Relaxed structures: BS2

In BS2, one B atom in 16 (site 1 of 2) was replaced by Al, Si or Ga. All runs used one cell of 48 atoms, in which the atoms and the lattice relaxed.

BS2 (P21/c), relaxed in r2SCAN+D3(BJ):
{"group": "P2_1/c", "cell": {"a": 6.814, "b": 10.539, "c": 7.712, "beta": 117.57}, "sites": [["B", "4e", 0.3272, 0.1334, 0.2335], ["B", "4e", 0.4801, 0.6345, 0.7486], ["S", "4e", 0.1115, 0.2391, 0.2136], ["S", "4e", 0.255, 0.086, 0.7238], ["S", "4e", 0.2553, 0.5328, 0.7263], ["S", "4e", 0.417, 0.6978, 0.2413]]}

BS2 (P21/c), relaxed in rVV10:
{"group": "P2_1/c", "cell": {"a": 6.782, "b": 10.586, "c": 7.701, "beta": 117.51}, "sites": [["B", "4e", 0.0198, 0.1342, 0.2513], ["B", "4e", 0.1777, 0.6334, 0.7684], ["S", "4e", 0.0823, 0.1973, 0.7592], ["S", "4e", 0.2484, 0.5842, 0.2789], ["S", "4e", 0.2494, 0.0335, 0.2762], ["S", "4e", 0.3969, 0.7393, 0.7909]]}

BS2 (P21/c), relaxed in r2SCAN+D3(BJ)-ATM:
{"group": "P2_1/c", "cell": {"a": 6.844, "b": 10.547, "c": 7.756, "beta": 117.53}, "sites": [["B", "4e", 0.02, 0.1344, 0.2517], ["B", "4e", 0.1716, 0.6335, 0.7659], ["S", "4e", 0.0829, 0.198, 0.7589], ["S", "4e", 0.2434, 0.0326, 0.2732], ["S", "4e", 0.2435, 0.586, 0.2752], ["S", "4e", 0.3863, 0.7392, 0.7853]]}

BS2 (P21/c), relaxed in HSE06+D3(BJ):
{"group": "P2_1/c", "cell": {"a": 6.743, "b": 10.473, "c": 7.566, "beta": 117.51}, "sites": [["B", "4e", 0.0206, 0.1344, 0.2516], ["B", "4e", 0.1741, 0.6337, 0.7665], ["S", "4e", 0.0841, 0.1974, 0.7594], ["S", "4e", 0.2459, 0.5852, 0.2768], ["S", "4e", 0.2473, 0.0329, 0.2739], ["S", "4e", 0.3906, 0.7402, 0.7869]]}

Al substituting for B (site 1 of 2) in BS2 (P21/c), 1 in 16, relaxed in r2SCAN+D3(BJ):
48
Lattice="3.4811 0.126 -6.7453 10.2203 -0.1296 7.0849 -6.85 -10.6018 0.0295" pbc="T T T"
S -0.004 -7.719 -5.314
S 0.962 -4.839 -5.221
B 1.389 -6.599 -5.124
B 2.447 -3.815 -5.008
S 2.116 -2.032 -4.988
B 3.795 -1.429 -4.698
S -2.545 -10.321 -4.452
S -1.571 -8.097 -1.831
S -0.645 -6.246 -1.782
S 5.332 -8.064 -1.671
S 0.359 -3.204 -1.734
B 0.768 -1.441 -1.683
B -0.168 -9.203 -1.617
S 6.274 -6.22 -1.636
S 7.263 -3.208 -1.556
S 6.222 -0.355 -1.632
B 1.06 -6.735 -1.548
B 2.007 -3.879 -1.474
B 7.662 -1.438 -1.468
S 1.473 -8.499 -1.426
S 2.485 -5.626 -1.418
S 3.399 -2.763 -1.262
S 2.446 -0.931 -1.34
S 9.358 -0.921 -1.233
S -2.553 -9.69 1.607
S 4.026 -9.69 1.598
S 3.383 -7.707 1.616
S 4.371 -4.897 1.582
B 4.852 -6.648 1.722
B 5.811 -3.831 1.839
S 5.389 -2.067 1.8
B -0.86 -9.176 1.88
S -0.457 -7.411 1.901
S 0.652 -4.528 1.916
S 6.536 -7.189 1.991
B 7.025 -1.368 2.036
S 7.522 -4.325 2.09
S 1.661 -2.735 2.125
S 0.597 -10.211 2.157
S 8.432 -2.463 2.204
Al 5.884 -9.185 2.646
S 4.919 -8.636 5.043
B 3.223 -9.334 5.078
B 4.509 -6.828 5.145
S 9.578 -0.462 5.124
S 5.933 -5.758 5.372
B 5.434 -4.003 5.388
S 6.819 -2.886 5.599

Al substituting for B (site 1 of 2) in BS2 (P21/c), 1 in 16, relaxed in r2SCAN+D3(BJ)-ATM:
48
Lattice="3.4916 0.1328 -6.7849 10.2753 -0.1356 7.1389 -6.8834 -10.6076 0.0336" pbc="T T T"
S -0.003 -7.718 -5.336
S 0.968 -4.837 -5.246
B 1.392 -6.599 -5.147
B 2.451 -3.81 -5.033
S 2.122 -2.026 -5.007
B 3.8 -1.421 -4.716
S -2.573 -10.32 -4.456
S -1.562 -8.098 -1.826
S -0.644 -6.243 -1.778
S 5.371 -8.072 -1.659
S 0.359 -3.203 -1.74
B 0.774 -1.44 -1.692
B -0.16 -9.205 -1.615
S 6.313 -6.226 -1.627
S 7.305 -3.205 -1.558
S 6.259 -0.352 -1.637
B 1.062 -6.732 -1.546
B 2.004 -3.883 -1.475
B 7.702 -1.433 -1.471
S 1.481 -8.496 -1.426
S 2.493 -5.629 -1.416
S 3.395 -2.765 -1.257
S 2.45 -0.928 -1.342
S 9.398 -0.922 -1.235
S -2.561 -9.697 1.627
S 4.053 -9.695 1.628
S 3.407 -7.711 1.638
S 4.397 -4.906 1.599
B 4.879 -6.657 1.745
S 5.416 -2.069 1.816
B -0.868 -9.182 1.897
S -0.464 -7.417 1.917
S 0.647 -4.528 1.928
B 5.835 -3.835 1.854
S 6.562 -7.197 2.016
B 7.052 -1.369 2.05
S 7.547 -4.327 2.102
S 1.656 -2.734 2.142
S 0.588 -10.218 2.174
S 8.461 -2.464 2.216
Al 5.911 -9.192 2.672
B 3.254 -9.346 5.12
S 4.95 -8.646 5.078
B 4.54 -6.838 5.184
S 9.637 -0.469 5.158
S 5.964 -5.766 5.406
B 5.465 -4.01 5.425
S 6.852 -2.894 5.637

Si substituting for B (site 1 of 2) in BS2 (P21/c), 1 in 16, spin-polarized, relaxed in r2SCAN+D3(BJ):
48
Lattice="3.5791 -0.0244 -6.7257 10.0854 -0.0402 6.8472 -6.7816 -10.5569 -0.0722" pbc="T T T"
S 0.213 -7.84 -5.315
B 1.602 -6.719 -5.157
S 1.142 -4.966 -5.229
B 2.609 -3.916 -5.066
S 2.252 -2.14 -5.142
B 3.928 -1.51 -4.973
S -2.364 -10.327 -4.928
S -1.596 -8.087 -1.965
S -0.668 -6.238 -1.888
B -0.193 -9.193 -1.8
S 5.206 -8.085 -1.839
S 6.156 -6.267 -1.808
S 6.13 -0.392 -1.777
B 1.039 -6.736 -1.672
S 0.339 -3.226 -1.748
S 7.174 -3.241 -1.689
S 1.453 -8.502 -1.601
B 1.995 -3.896 -1.58
B 0.724 -1.45 -1.649
B 7.578 -1.472 -1.626
S 2.477 -5.644 -1.517
S 2.438 -0.936 -1.492
S 3.388 -2.772 -1.432
S 9.281 -0.963 -1.421
Si 6.247 -9.219 0.881
S 3.479 -7.777 1.368
S -2.422 -9.658 1.494
S 4.249 -9.697 1.499
B 4.901 -6.681 1.582
S 4.395 -4.94 1.617
B -0.725 -9.139 1.718
S 6.594 -7.259 1.695
B 5.843 -3.852 1.742
S 5.423 -2.09 1.69
S -0.326 -7.372 1.775
S 0.731 -10.198 1.903
S 0.719 -4.445 1.906
S 7.554 -4.348 1.941
S 1.71 -2.629 1.923
B 7.067 -1.395 1.896
S 8.474 -2.495 2.04
B 4.299 -6.754 5.139
S 9.366 -0.419 5.078
S 4.703 -8.502 5.246
B 5.247 -3.898 5.22
S 5.727 -5.649 5.278
S 6.641 -2.782 5.383
B 2.993 -9.202 5.484

Si substituting for B (site 1 of 2) in BS2 (P21/c), 1 in 16, spin-polarized, relaxed in rVV10:
48
Lattice="3.5719 -0.0256 -6.7296 10.038 -0.0386 6.8367 -6.7549 -10.609 -0.0671" pbc="T T T"
S 0.175 -7.879 -5.36
S 1.117 -4.984 -5.255
B 1.571 -6.751 -5.179
B 2.599 -3.938 -5.068
S 2.251 -2.147 -5.139
S -2.333 -10.376 -4.885
B 3.939 -1.519 -4.949
S -1.628 -8.127 -2.005
S 5.156 -8.126 -1.892
S -0.677 -6.252 -1.912
B -0.217 -9.24 -1.814
S 6.126 -6.282 -1.846
S 0.35 -3.249 -1.76
S 6.085 -0.402 -1.793
B 1.035 -6.768 -1.674
S 7.156 -3.262 -1.697
B 0.729 -1.458 -1.664
S 1.44 -8.55 -1.597
B 2.016 -3.919 -1.566
B 7.551 -1.478 -1.628
S 2.49 -5.681 -1.496
S 2.448 -0.927 -1.479
S 3.418 -2.79 -1.394
S 9.259 -0.949 -1.405
Si 6.22 -9.274 0.865
S 3.419 -7.81 1.344
S 4.198 -9.757 1.51
S -2.43 -9.721 1.471
B 4.853 -6.708 1.573
S 4.352 -4.953 1.597
B -0.729 -9.184 1.719
S 6.556 -7.285 1.699
B 5.818 -3.869 1.736
S 5.405 -2.092 1.685
S -0.339 -7.402 1.778
S 0.743 -10.237 1.932
S 0.721 -4.485 1.925
S 7.536 -4.384 1.947
B 7.061 -1.398 1.908
S 1.736 -2.645 1.958
S 8.478 -2.503 2.065
S 9.312 -0.425 5.017
B 4.284 -6.783 5.113
S 4.684 -8.547 5.202
B 5.249 -3.916 5.228
S 5.727 -5.681 5.279
S 6.651 -2.793 5.412
B 2.958 -9.248 5.457

Si substituting for B (site 1 of 2) in BS2 (P21/c), 1 in 16, spin-polarized, relaxed in r2SCAN+D3(BJ)-ATM:
48
Lattice="3.5949 -0.0249 -6.7674 10.13 -0.0409 6.8897 -6.8106 -10.5658 -0.0729" pbc="T T T"
S 0.226 -7.848 -5.342
S 1.157 -4.974 -5.258
B 1.617 -6.727 -5.186
S 2.266 -2.146 -5.177
B 2.623 -3.922 -5.099
S -2.379 -10.339 -4.968
B 3.942 -1.513 -5.009
S -1.592 -8.094 -1.973
S -0.665 -6.244 -1.895
B -0.187 -9.2 -1.81
S 5.239 -8.093 -1.839
S 6.188 -6.275 -1.814
S 0.341 -3.226 -1.756
S 6.164 -0.39 -1.788
B 1.043 -6.74 -1.683
S 7.206 -3.242 -1.701
B 0.726 -1.45 -1.656
S 1.459 -8.506 -1.613
B 1.997 -3.897 -1.592
B 7.611 -1.473 -1.638
S 2.48 -5.645 -1.53
B 8.858 -3.925 -1.517
S 2.441 -0.937 -1.504
S 3.391 -2.773 -1.447
S 9.315 -0.965 -1.435
Si 6.277 -9.229 0.885
S 3.508 -7.785 1.372
S -2.426 -9.666 1.508
S 4.277 -9.705 1.502
B 4.93 -6.689 1.589
S 4.423 -4.948 1.629
B -0.727 -9.149 1.729
S 6.623 -7.268 1.7
S 5.449 -2.095 1.701
S -0.328 -7.382 1.785
B 5.87 -3.857 1.752
S 0.729 -10.209 1.911
S 0.718 -4.449 1.915
S 7.582 -4.352 1.949
S 1.71 -2.633 1.929
B 7.093 -1.398 1.905
S 8.502 -2.497 2.048
S 9.412 -0.418 5.12
B 4.316 -6.759 5.178
S 4.721 -8.507 5.293
S 5.744 -5.652 5.31
S 6.659 -2.784 5.413
B 3.01 -9.209 5.527

Si substituting for B (site 1 of 2) in BS2 (P21/c), 1 in 16, spin-polarized, relaxed in HSE06+D3(BJ):
48
Lattice="3.5252 -0.0288 -6.5913 9.9893 -0.0364 6.74 -6.7062 -10.4878 -0.0923" pbc="T T T"
S 0.185 -7.801 -5.236
B 1.563 -6.68 -5.067
S 1.099 -4.934 -5.135
B 2.563 -3.891 -4.968
S 2.208 -2.123 -5.043
B 3.88 -1.503 -4.868
S -2.334 -10.258 -4.839
S -1.596 -8.027 -1.952
S -0.668 -6.191 -1.869
B -0.203 -9.133 -1.777
S 5.136 -8.03 -1.805
S 6.079 -6.223 -1.763
S 0.331 -3.211 -1.72
S 6.042 -0.394 -1.734
S 1.439 -8.453 -1.569
B 1.029 -6.694 -1.642
S 7.088 -3.227 -1.64
B 7.488 -1.465 -1.578
B 0.715 -1.443 -1.622
S 2.465 -5.612 -1.477
B 1.983 -3.87 -1.544
S 2.418 -0.925 -1.457
S 3.367 -2.748 -1.394
S 9.182 -0.951 -1.367
Si 6.178 -9.155 0.878
S 3.427 -7.736 1.346
S -2.398 -9.6 1.442
S 4.196 -9.643 1.499
B 4.838 -6.64 1.563
S 4.331 -4.906 1.588
B -0.711 -9.078 1.678
S -0.315 -7.318 1.737
S 6.529 -7.206 1.689
B 5.778 -3.827 1.72
S 5.36 -2.071 1.665
S 0.743 -10.128 1.87
S 0.717 -4.42 1.874
S 7.479 -4.326 1.929
S 1.706 -2.618 1.898
B 7.001 -1.388 1.88
S 8.398 -2.488 2.031
B 4.268 -6.706 5.043
S 9.262 -0.416 4.989
S 4.675 -8.448 5.126
B 5.213 -3.868 5.137
S 5.696 -5.612 5.188
B 2.972 -9.138 5.349
S 6.597 -2.751 5.304

Ga substituting for B (site 1 of 2) in BS2 (P21/c), 1 in 16, relaxed in r2SCAN+D3(BJ):
48
Lattice="3.6426 -0.0329 -6.8029 10.1704 -0.0742 6.8773 -6.8225 -10.5644 -0.0446" pbc="T T T"
S 0.227 -7.876 -5.405
S 1.188 -4.991 -5.3
B 1.617 -6.753 -5.237
S 2.386 -2.191 -5.191
B 2.685 -3.98 -5.146
S -2.162 -10.484 -4.954
B 4.083 -1.625 -4.995
S -1.534 -8.122 -1.957
S 5.375 -8.154 -1.908
S -0.623 -6.262 -1.91
B -0.121 -9.219 -1.782
S 6.292 -6.299 -1.847
S 0.383 -3.201 -1.796
B 1.089 -6.743 -1.698
S 7.297 -3.261 -1.682
B 0.79 -1.432 -1.736
S 6.245 -0.41 -1.744
S 1.517 -8.506 -1.608
S 2.515 -5.633 -1.564
B 2.039 -3.884 -1.633
B 7.694 -1.491 -1.624
S 2.499 -0.919 -1.575
B 8.952 -3.94 -1.521
S 3.438 -2.762 -1.518
S 9.401 -0.986 -1.452
S -2.467 -9.684 1.5
S 4.104 -9.736 1.469
S 3.474 -7.756 1.45
S 4.428 -4.94 1.533
B 4.927 -6.69 1.603
Ga 6.226 -9.347 1.744
B -0.771 -9.167 1.731
B 5.87 -3.862 1.727
S 5.444 -2.099 1.683
S -0.379 -7.402 1.785
S 6.626 -7.202 1.812
S 0.718 -4.565 1.844
S 0.695 -10.204 1.933
S 7.589 -4.341 1.944
S 1.763 -2.784 1.934
B 7.083 -1.396 1.889
S 8.501 -2.483 2.03
B 3.146 -9.224 5.007
S 9.51 -0.418 5.046
B 4.363 -6.753 5.134
S 4.794 -8.522 5.162
S 5.794 -5.659 5.308
S 6.708 -2.791 5.426

Ga substituting for B (site 1 of 2) in BS2 (P21/c), 1 in 16, relaxed in r2SCAN+D3(BJ)-ATM:
48
Lattice="3.6596 -0.0334 -6.8417 10.2087 -0.0789 6.9117 -6.8459 -10.5732 -0.0411" pbc="T T T"
S 0.242 -7.88 -5.43
B 1.634 -6.759 -5.264
S 1.195 -5 -5.33
B 2.697 -3.995 -5.176
S 2.405 -2.204 -5.22
S -2.175 -10.496 -4.981
B 4.102 -1.631 -5.025
S -1.526 -8.13 -1.963
S 5.407 -8.166 -1.916
S -0.616 -6.269 -1.915
S 6.325 -6.311 -1.854
B -0.11 -9.224 -1.79
S 0.386 -3.208 -1.804
S 6.281 -0.408 -1.757
B 1.098 -6.747 -1.706
S 7.329 -3.262 -1.693
B 0.793 -1.439 -1.747
S 1.53 -8.51 -1.617
S 2.525 -5.636 -1.573
B 2.044 -3.887 -1.643
B 7.729 -1.491 -1.636
S 2.504 -0.931 -1.589
B 8.983 -3.944 -1.533
S 3.45 -2.771 -1.53
S 9.435 -0.98 -1.465
S -2.469 -9.69 1.514
S 4.134 -9.747 1.482
S 3.503 -7.765 1.46
S 4.451 -4.948 1.543
B 4.954 -6.697 1.613
B -0.773 -9.172 1.742
B 5.895 -3.871 1.734
S 5.466 -2.107 1.69
Ga 6.256 -9.359 1.753
S -0.378 -7.407 1.795
S 6.651 -7.213 1.821
S 0.686 -10.22 1.94
S 0.716 -4.57 1.851
S 7.614 -4.354 1.948
S 1.765 -2.79 1.942
B 7.106 -1.405 1.894
S 8.524 -2.494 2.035
B 3.161 -9.236 5.037
S 9.555 -0.423 5.071
S 4.807 -8.53 5.19
B 4.38 -6.759 5.164
S 5.809 -5.662 5.336
S 6.718 -2.788 5.451
